Relaxed structures from a DFT study of HCl adsorbed on fluorinated bixbyite Y2O3(111), with 3.1 bridging F per nm²

They can include metastable forms and reference structures, such as a clean host or a free molecule. Learned potentials proposed many of the starting structures, and made any amorphous part.

A slab (ClF12HO66Y48), relaxed in r2SCAN+rVV10 with the first 43 atoms held:
128
Lattice="14.9658 0 0 -7.4829 12.9608 0 0 0 26" pbc="T T F"
F 4.047 0.017 5.001
F 12.923 3.493 5
F 5.474 9.456 5.006
F 0.049 6.609 5.212
F -1.782 9.61 5.212
F 1.732 9.696 5.212
O 3.622 6.319 5.573
O -3.82 6.661 5.574
O 0.197 12.935 5.573
O 10.936 0.109 5.799
O 9.258 3.16 5.781
O 2.113 3.43 5.799
O 5.593 3.358 5.781
O 7.597 6.435 5.781
O 9.4 9.412 5.8
Y -1.974 5.538 6.064
Y 3.67 8.479 6.064
Y -1.698 11.896 6.064
Y 3.773 2.04 6.223
Y 7.346 2.067 6.154
Y 11.31 2.242 6.223
Y 9.499 5.325 6.154
Y 5.602 5.561 6.154
Y 7.366 8.671 6.223
Y 0 8.637 6.348
Y 1.764 5.469 6.401
Y -3.626 8.694 6.401
Y 1.86 11.75 6.401
Y 0.272 2.369 6.498
Y -5.563 11.536 6.499
Y 5.291 12.004 6.497
O 1.866 0.789 6.745
O 13.347 1.215 6.743
O 7.237 10.947 6.746
O 5.519 0.789 7.097
O 11.52 4.381 7.097
O -0.263 4.499 7.071
O 5.409 7.783 7.095
O 3.713 10.479 7.072
O -3.451 10.934 7.072
O -1.658 7.551 7.281
O 1.77 7.746 7.28
O -0.112 10.617 7.281
O 7.588 2.307 8.304
O 5.699 5.231 8.3
O 9.165 5.399 8.301
O 11.037 1.942 8.466
O 3.652 2.425 8.462
O 7.759 8.58 8.459
O 2.04 5.156 8.618
O -4.044 8.613 8.615
O 1.998 12.148 8.62
O 0.251 2.143 8.718
O -5.751 11.671 8.716
O 5.503 12.102 8.716
Y 2.118 0.933 9.096
Y 13.099 1.362 9.098
Y 7.234 10.656 9.094
Y 5.634 1.335 9.188
Y 10.988 4.202 9.188
Y 5.825 7.408 9.185
Y 0.008 4.325 9.296
Y 7.482 4.313 9.346
Y -3.744 10.791 9.296
Y 3.736 10.803 9.298
Y 9.147 1.217 9.477
Y 3.97 4.426 9.46
Y 1.875 7.291 9.516
Y 9.328 7.301 9.458
Y -2.117 7.69 9.507
Y 0.234 10.934 9.508
O -0.236 6.493 9.881
O 1.984 9.517 9.888
O -1.753 9.913 9.874
O 4.03 0.011 9.994
O 12.943 3.482 9.987
O 5.482 9.458 9.987
O 7.207 0.055 10.178
O 11.306 6.205 10.173
O 3.93 6.689 10.176
O 5.79 3.223 10.376
O 9.273 3.39 10.379
O 7.381 6.326 10.375
O 13.19 0.875 11.336
O 1.649 1.096 11.328
O 7.615 10.978 11.322
O 0.278 4.143 11.515
O 9.448 7.843 11.549
O -4.043 10.653 11.514
O 3.785 11.139 11.511
O 9.549 0.832 11.586
O 3.444 4.26 11.552
O 1.627 7.458 11.847
O -1.855 7.82 11.835
O 0.192 10.633 11.817
Y -0.235 6.263 12.111
Y 2.183 9.663 12.129
Y -1.958 10.027 12.108
Y -1.753 3.168 12.192
Y 5.626 9.851 12.19
Y -3.868 12.898 12.2
Y -7.481 12.955 12.254
Y 3.641 6.415 12.404
Y -3.759 6.591 12.401
Y 0.097 12.894 12.398
Y 1.961 3.091 12.548
Y 9.353 3.063 12.527
Y 5.455 3.317 12.526
Y 7.625 6.57 12.525
Y 9.177 9.712 12.545
Y 11.322 0.149 12.572
O -2.084 5.208 12.816
O 4.014 8.56 12.823
O -1.94 12.155 12.822
O 7.352 2.177 12.894
O 9.382 5.275 12.893
O 5.696 5.49 12.893
O 11.36 2.337 13.029
O 3.804 1.965 13.058
O 7.284 8.675 13.059
F -0.054 2.031 13.398
F 5.776 11.867 13.394
F -5.696 11.987 13.401
F 2.002 11.855 13.515
F 1.947 5.189 13.581
F -3.956 8.683 13.572
Cl 11.308 0.537 15.566
H 3.581 12.308 15.986

A slab (ClF12HO66Y48), relaxed in r2SCAN+rVV10 with the first 43 atoms held:
128
Lattice="14.9658 0 0 -7.4829 12.9608 0 0 0 26" pbc="T T F"
F 4.047 0.017 5.001
F 12.923 3.493 5
F 5.474 9.456 5.006
F 0.049 6.609 5.212
F -1.782 9.61 5.212
F 1.732 9.696 5.212
O 3.622 6.319 5.573
O -3.82 6.661 5.574
O 0.197 12.935 5.573
O 10.936 0.109 5.799
O 9.258 3.16 5.781
O 2.113 3.43 5.799
O 5.593 3.358 5.781
O 7.597 6.435 5.781
O 9.4 9.412 5.8
Y -1.974 5.538 6.064
Y 3.67 8.479 6.064
Y -1.698 11.896 6.064
Y 3.773 2.04 6.223
Y 7.346 2.067 6.154
Y 11.31 2.242 6.223
Y 9.499 5.325 6.154
Y 5.602 5.561 6.154
Y 7.366 8.671 6.223
Y 0 8.637 6.348
Y 1.764 5.469 6.401
Y -3.626 8.694 6.401
Y 1.86 11.75 6.401
Y 0.272 2.369 6.498
Y -5.563 11.536 6.499
Y 5.291 12.004 6.497
O 1.866 0.789 6.745
O 13.347 1.215 6.743
O 7.237 10.947 6.746
O 5.519 0.789 7.097
O 11.52 4.381 7.097
O -0.263 4.499 7.071
O 5.409 7.783 7.095
O 3.713 10.479 7.072
O -3.451 10.934 7.072
O -1.658 7.551 7.281
O 1.77 7.746 7.28
O -0.112 10.617 7.281
O 7.581 2.322 8.29
O 5.708 5.229 8.29
O 9.158 5.398 8.291
O 11.053 1.949 8.458
O 3.65 2.412 8.454
O 7.746 8.588 8.456
O 2.042 5.151 8.618
O -4.053 8.624 8.614
O 2.016 12.148 8.615
O 0.257 2.156 8.729
O -5.752 11.66 8.73
O 5.486 12.093 8.73
Y 2.118 0.926 9.099
Y 13.105 1.369 9.103
Y 7.234 10.662 9.078
Y 5.637 1.327 9.186
Y 10.995 4.212 9.185
Y 5.83 7.398 9.178
Y 7.488 4.309 9.344
Y 0.009 4.351 9.337
Y -3.725 10.776 9.33
Y 3.704 10.789 9.321
Y 9.153 1.234 9.439
Y 3.982 4.404 9.419
Y 9.323 7.3 9.442
Y 1.884 7.273 9.511
Y -2.136 7.698 9.505
Y 0.235 10.964 9.489
O -0.237 6.531 9.909
O 1.956 9.494 9.906
O -1.722 9.925 9.892
O -2.013 3.489 10.008
O 5.469 9.453 10.008
O -3.454 12.957 10.001
O 7.222 0.094 10.149
O 11.269 6.205 10.151
O 3.966 6.663 10.18
O 5.793 3.217 10.367
O 9.282 3.399 10.366
O 7.372 6.32 10.366
O 13.195 0.866 11.328
O 1.65 1.086 11.328
O 7.569 10.981 11.338
O 9.589 0.858 11.517
O 3.44 4.207 11.5
O 9.394 7.852 11.526
O 0.292 4.211 11.583
O -4.002 10.605 11.578
O 3.724 11.027 11.602
O 0.273 10.752 11.742
O 1.745 7.373 11.79
O -1.986 7.831 11.758
Y 5.685 9.937 12.14
Y -1.74 3.206 12.215
Y -0.301 6.407 12.18
Y 2.025 9.582 12.178
Y -1.819 10.021 12.173
Y -3.842 12.862 12.208
Y 0.008 0.018 12.264
Y 3.625 6.237 12.361
Y -3.804 6.602 12.398
Y 0.135 12.948 12.39
Y 9.384 3.072 12.516
Y 5.475 3.281 12.519
Y 7.611 6.566 12.509
Y 11.304 0.156 12.551
Y 1.965 3.063 12.558
Y 9.189 9.688 12.577
O -2.109 5.239 12.799
O -1.892 12.175 12.792
O 7.385 2.209 12.875
O 9.351 5.27 12.87
O 5.686 5.468 12.883
O 3.824 1.942 13.041
O 11.378 2.312 13.055
O 4.043 8.512 13.118
O 7.218 8.677 13.054
F -0.045 2.033 13.402
F 5.759 11.897 13.4
F -5.705 11.977 13.394
F 1.998 12.168 13.611
F 2.205 5.044 13.693
F -4.182 8.524 13.687
H 4.329 8.439 14.035
Cl 0.011 8.661 14.044
